Relaxed structures: I4/mmm HfH2(101) on P63/mmc LaSeF(10-10)

7 cells of HfH2(101) on 2 of LaSeF(10-10), with [31-3] along [1-210]; the film is strained by +4.4% and −1.0% in the plane and −1.4% along its normal. The learned potential PET-MAD placed the film on the substrate, for up to three pairs of terminations. DFT then relaxed up to 6 Å on each side of the interface, with the rest of the substrate held and the rest of the film rigid, and the same atoms of each slab alone.

The interface (20 F, 56 H, 28 Hf, 20 La and 20 Se atoms), relaxed in r2SCAN+rVV10:
144
Lattice="-8.4107 0 0 -4.2054 -8.193 0 0 0 44.8" pbc="T T F"
F -8.411 -6.146 7.184
F -4.205 -6.146 7.184
La -10.514 -6.145 8.395
La -6.308 -6.145 8.395
Se -8.41 -4.066 9.551
Se -4.205 -4.066 9.551
Se -8.41 -0.032 9.552
Se -4.205 -0.032 9.552
La -6.309 -2.051 10.746
La -2.103 -2.051 10.746
F -10.512 -6.147 10.754
F -6.307 -6.147 10.754
La -8.409 -6.144 11.963
La -4.204 -6.144 11.963
F -8.41 -2.051 11.987
F -4.204 -2.051 11.987
Se -6.311 -4.092 13.186
Se -2.106 -4.092 13.186
Se -6.312 -0.008 13.185
Se -2.106 -0.008 13.185
F -8.411 -6.145 14.4
F -4.205 -6.145 14.4
La -8.411 -2.048 14.4
La -4.205 -2.048 14.4
La -10.513 -6.145 15.614
La -6.308 -6.145 15.614
F -6.308 -2.048 15.614
F -2.103 -2.048 15.614
Se -8.411 -4.096 16.828
Se -4.205 -4.096 16.828
Se -4.205 0 16.828
Se 0 0 16.828
F -10.513 -6.145 18.042
F -6.308 -6.145 18.042
La -6.308 -2.048 18.042
La -2.103 -2.048 18.042
La -8.411 -6.145 19.256
La -4.205 -6.145 19.256
F -8.411 -2.048 19.256
F -4.205 -2.048 19.256
Se -10.516 -8.186 20.481
Se -6.295 -8.181 20.477
Se -10.516 -4.105 20.478
Se -6.293 -4.102 20.48
F -4.198 -6.151 21.724
F -8.403 -6.132 21.661
La -8.385 -2.057 21.696
La -4.203 -2.037 21.694
La -10.492 -6.14 22.919
La -6.309 -6.144 22.917
F -6.292 -2.05 22.92
F -2.083 -2.042 22.862
Se -8.412 -8.137 24.062
Se -8.372 -4.138 24.092
Se -12.58 -8.176 24.249
Se -4.2 -4.117 24.227
La -2.069 -2.059 25.222
La -6.271 -2.039 25.303
F -4.083 -1.722 26.442
F -8.528 -2.373 26.567
H -2.59 -3.146 27.804
H -7.481 -7.675 27.874
H -10.532 -6.564 27.939
H -5.096 -5.393 27.97
H -8.021 -4.316 27.992
H -5.856 -1.887 27.971
H -8.635 -0.535 28.006
Hf -3.834 -1.439 28.546
Hf -9.215 -2.615 28.621
Hf -8.691 -6.157 28.746
Hf -3.225 -4.957 28.74
Hf -5.677 -7.319 28.758
Hf -6.243 -3.889 28.861
Hf -6.848 -0.223 28.852
H -9.121 -8.065 29.331
H -9.741 -4.495 29.323
H -4.33 -3.325 29.293
H -1.951 -1.031 29.312
H -3.777 -6.821 29.354
H -6.789 -5.748 29.361
H -7.345 -2.185 29.352
H -5.418 -7.189 30.718
H -8.424 -6.032 30.709
H -3.003 -4.833 30.701
H -9.021 -2.505 30.67
H -3.606 -1.35 30.65
H -5.992 -3.654 30.778
H -6.592 -0.173 30.778
Hf -8.894 -7.915 31.395
Hf -3.506 -6.733 31.414
Hf -6.516 -5.578 31.416
Hf -9.5 -4.39 31.381
Hf -4.095 -3.212 31.393
Hf -7.139 -2.067 31.427
Hf -1.706 -0.894 31.369
H -7.01 -7.479 32.033
H -10.011 -6.288 32.035
H -4.612 -5.108 32.039
H -7.622 -3.963 32.043
H -2.205 -2.783 32.014
H -5.217 -1.612 32.028
H -8.228 -0.435 32.039
H -8.614 -7.745 33.398
H -11.618 -6.574 33.398
H -6.211 -5.404 33.398
H -9.214 -4.233 33.398
H -3.808 -3.063 33.398
H -6.812 -1.893 33.398
H -1.405 -0.722 33.398
Hf -6.725 -7.31 34.034
Hf -9.729 -6.14 34.034
Hf -4.322 -4.969 34.034
Hf -7.326 -3.799 34.034
Hf -1.919 -2.628 34.034
Hf -4.923 -1.458 34.034
Hf -7.926 -0.288 34.034
H -10.236 -8.033 34.733
H -4.829 -6.863 34.733
H -7.833 -5.692 34.733
H -2.426 -4.522 34.733
H -5.43 -3.352 34.733
H -8.434 -2.181 34.733
H -3.027 -1.011 34.733
H -6.472 -7.174 36.108
H -9.476 -6.003 36.108
H -4.069 -4.833 36.108
H -7.072 -3.662 36.108
H -1.666 -2.492 36.108
H -4.669 -1.322 36.108
H -7.673 -0.151 36.108
Hf -9.973 -7.895 36.725
Hf -4.566 -6.724 36.725
Hf -7.57 -5.554 36.725
Hf -10.574 -4.383 36.725
Hf -5.167 -3.213 36.725
Hf -8.171 -2.043 36.725
Hf -2.764 -0.872 36.725
H -8.131 -7.489 37.514
H -11.135 -6.318 37.514
H -5.728 -5.148 37.514
H -8.732 -3.977 37.514
H -3.325 -2.807 37.514
H -6.329 -1.636 37.514
H -0.922 -0.466 37.514

The strained slab of I4/mmm HfH2(101) alone (56 H and 28 Hf atoms), relaxed in r2SCAN+rVV10:
84
Lattice="-8.4107 0 0 -4.2054 -8.193 0 0 0 23.04" pbc="T T F"
H -7.546 -7.761 6.719
H -10.55 -6.59 6.719
H -5.143 -5.42 6.719
H -8.146 -4.249 6.719
H -2.74 -3.079 6.719
H -5.744 -1.908 6.719
H -8.747 -0.738 6.719
Hf -5.714 -7.343 7.557
Hf -8.718 -6.172 7.557
Hf -3.311 -5.002 7.557
Hf -6.315 -3.832 7.557
Hf -9.319 -2.661 7.557
Hf -3.912 -1.491 7.557
Hf -6.915 -0.32 7.557
H -9.215 -8.066 8.128
H -3.808 -6.896 8.128
H -6.812 -5.725 8.128
H -9.816 -4.555 8.128
H -4.409 -3.384 8.128
H -7.413 -2.214 8.128
H -2.006 -1.043 8.128
H -5.463 -7.214 9.511
H -8.467 -6.043 9.511
H -3.06 -4.873 9.511
H -6.064 -3.703 9.511
H -9.068 -2.532 9.511
H -3.661 -1.362 9.511
H -6.665 -0.191 9.511
Hf -8.957 -7.933 10.199
Hf -3.55 -6.763 10.199
Hf -6.554 -5.592 10.199
Hf -9.558 -4.422 10.199
Hf -4.151 -3.252 10.199
Hf -7.155 -2.081 10.199
Hf -1.748 -0.911 10.199
H -7.064 -7.486 10.837
H -10.068 -6.315 10.837
H -4.661 -5.145 10.837
H -7.665 -3.974 10.837
H -2.258 -2.804 10.837
H -5.262 -1.633 10.837
H -8.266 -0.463 10.837
H -8.678 -7.757 12.201
H -11.682 -6.587 12.201
H -6.275 -5.417 12.201
H -9.279 -4.246 12.201
H -3.872 -3.076 12.201
H -6.876 -1.905 12.201
H -1.469 -0.735 12.201
Hf -6.79 -7.323 12.836
Hf -9.793 -6.152 12.836
Hf -4.386 -4.982 12.836
Hf -7.39 -3.812 12.836
Hf -1.983 -2.641 12.836
Hf -4.987 -1.471 12.836
Hf -7.991 -0.3 12.836
H -10.301 -8.046 13.535
H -4.894 -6.876 13.535
H -7.898 -5.705 13.535
H -2.491 -4.535 13.535
H -5.495 -3.364 13.535
H -8.498 -2.194 13.535
H -3.092 -1.024 13.535
H -6.536 -7.186 14.911
H -9.54 -6.016 14.911
H -4.133 -4.846 14.911
H -7.137 -3.675 14.911
H -1.73 -2.505 14.911
H -4.734 -1.334 14.911
H -7.738 -0.164 14.911
Hf -10.038 -7.908 15.527
Hf -4.631 -6.737 15.527
Hf -7.635 -5.567 15.527
Hf -10.639 -4.396 15.527
Hf -5.232 -3.226 15.527
Hf -8.236 -2.055 15.527
Hf -2.829 -0.885 15.527
H -8.196 -7.501 16.317
H -11.2 -6.331 16.317
H -5.793 -5.16 16.317
H -8.796 -3.99 16.317
H -3.39 -2.82 16.317
H -6.393 -1.649 16.317
H -0.987 -0.479 16.317
